Relaxed structures: Cc Cu2SiS3(010) on P42/nmc HfO2(100)

1 cell of Cu2SiS3(010) on 2 of HfO2(100), with [100] along [011]; the film is strained by +1.3% and −3.0% in the plane and +0.3% along its normal. The learned potential PET-MAD placed the film on the substrate, for up to three pairs of terminations. DFT then relaxed up to 6 Å on each side of the interface, with the rest of the substrate held and the rest of the film rigid, and the same atoms of each slab alone.

The interface (16 Cu, 22 Hf, 44 O, 24 S and 8 Si atoms), relaxed in r2SCAN+rVV10:
114
Lattice="3.5642 5.1523 0 -3.5642 5.1523 0 0 0 53.76" pbc="T T F"
O -1.782 6.063 6.511
O 1.782 6.063 6.511
O -1.783 3.343 6.576
O 1.781 3.343 6.576
Hf -0.001 2.046 6.851
Hf -0.001 7.199 6.851
Hf -1.782 4.676 8.116
Hf 1.782 4.676 8.116
O 0.001 0.693 8.363
O -0.001 3.313 8.41
O 0.001 5.846 8.363
O -0.001 8.465 8.41
O -1.784 4.135 10.176
O 1.78 4.135 10.176
Hf 0.002 2.522 10.342
O -1.782 6.72 10.332
O 1.783 6.72 10.332
Hf 0.002 7.675 10.342
O 0 1.038 12.015
O 0 3.615 12.015
Hf -1.782 5.152 12.015
Hf 1.782 5.152 12.015
O 0 6.191 12.015
O 0 8.767 12.015
Hf 0 2.576 13.798
O -1.782 4.114 13.798
O 1.782 4.114 13.798
O -1.782 6.69 13.798
O 1.782 6.69 13.798
Hf 0 7.729 13.798
O 0 1.038 15.58
O 0 3.615 15.58
Hf -1.782 5.152 15.58
Hf 1.782 5.152 15.58
O 0 6.191 15.58
O 0 8.767 15.58
Hf 0 2.576 17.362
O -1.782 4.114 17.362
O 1.782 4.114 17.362
O -1.782 6.69 17.362
O 1.782 6.69 17.362
Hf 0 7.729 17.362
O 0 1.038 19.144
O 0 3.615 19.144
Hf -1.782 5.152 19.144
Hf 1.782 5.152 19.144
O 0 6.191 19.144
O 0 8.767 19.144
O 1.778 6.744 20.765
Hf -0.044 2.573 20.931
O -1.795 4.087 20.862
Hf 0.037 7.732 20.928
O 1.8 4.111 21.025
O -1.787 6.668 20.978
O -0.07 1.012 22.625
Hf -1.794 5.175 22.587
O 0.049 6.162 22.614
O -0.198 3.62 22.798
O 0.218 8.77 22.841
Hf 1.778 4.96 22.962
O -1.789 6.345 24.287
O 1.755 6.542 24.31
Hf 0.007 2.324 24.424
Hf -0.089 7.421 24.392
O 1.778 3.668 24.522
O -1.534 3.695 25.322
S 0.131 0.801 26.599
Si -1.668 4.687 26.626
S -0.048 6.121 26.708
Cu 1.808 5.095 27.338
S -1.707 3.557 28.412
Cu -0.064 2.011 28.514
Cu 0.089 7.295 28.669
S 1.767 3.422 28.765
Cu -1.774 4.653 30.389
Si 1.929 4.671 30.446
S -0.021 0.842 30.452
S 0.103 5.95 30.522
S 1.882 3.359 32.216
S -1.802 3.427 32.31
Si 0.149 7.259 32.314
Cu -0.004 2.061 32.356
S -0.001 6.047 34.016
Cu 1.772 4.654 34.095
Cu -1.793 4.651 34.213
S 0 0.897 34.288
Si 0.153 2.107 35.99
S 1.766 3.427 35.996
Cu -0.002 7.21 35.95
S -1.682 3.358 36.09
S 0.1 0.782 37.767
Cu 1.778 4.637 37.907
Si -1.633 4.683 37.865
S -0.02 6.004 37.861
Cu -0.01 2.078 39.646
S -1.783 3.471 39.567
S 1.782 3.473 39.839
Cu -0.011 7.227 39.764
S -0.016 0.851 41.547
Cu -1.784 4.634 41.501
Si 1.935 4.683 41.541
S 0.1 5.934 41.641
S 1.891 3.369 43.331
S -1.802 3.42 43.404
Si 0.144 7.244 43.428
Cu 0.006 2.051 43.485
S 0.013 6.017 45.109
Cu 1.808 4.593 45.312
S 0.074 0.871 45.412
Cu -1.675 4.46 45.453
Cu 0.017 7.722 46.515
Si -0.003 2.608 46.569
S 1.72 3.471 47.302
S -1.705 3.37 47.446

The strained slab of Cc Cu2SiS3(010) alone (16 Cu, 24 S and 8 Si atoms), relaxed in r2SCAN+rVV10:
48
Lattice="3.5642 5.1523 0 -3.5642 5.1523 0 0 0 34.56" pbc="T T F"
S 0.024 0.802 6.751
S -0.111 6.079 6.911
Cu 1.743 5.149 7.669
Si -1.833 5.203 7.654
Cu 0.075 1.893 8.738
S -1.737 3.441 8.784
Cu -0.014 7.203 8.899
S 1.748 3.458 9.101
Cu -1.824 4.628 10.716
S -0.062 0.853 10.801
Si 1.887 4.674 10.795
S 0.063 5.951 10.878
S 1.839 3.363 12.569
Cu -0.047 2.066 12.709
S -1.845 3.432 12.663
Si 0.106 7.263 12.667
Cu 1.729 4.659 14.448
S -0.044 6.052 14.369
S -0.043 0.902 14.641
Cu -1.836 4.655 14.566
Si 0.11 2.111 16.343
S 1.723 3.432 16.35
Cu -0.045 7.215 16.303
S -1.725 3.363 16.443
S 0.057 0.787 18.12
Si -1.676 4.687 18.218
S -0.063 6.008 18.214
Cu 1.735 4.642 18.26
S -1.826 3.476 19.92
Cu -0.053 2.083 19.999
Cu -0.054 7.231 20.117
S 1.739 3.478 20.192
S -0.059 0.856 21.9
Cu -1.827 4.639 21.854
Si 1.892 4.688 21.894
S 0.057 5.939 21.994
S 1.848 3.374 23.685
Cu -0.037 2.056 23.838
S -1.845 3.424 23.757
Si 0.101 7.249 23.781
S -0.03 6.022 25.462
Cu 1.765 4.598 25.665
S 0.031 0.876 25.765
Cu -1.718 4.465 25.805
Si -0.046 2.613 26.922
Cu -0.026 7.726 26.868
S 1.677 3.476 27.655
S -1.748 3.375 27.799
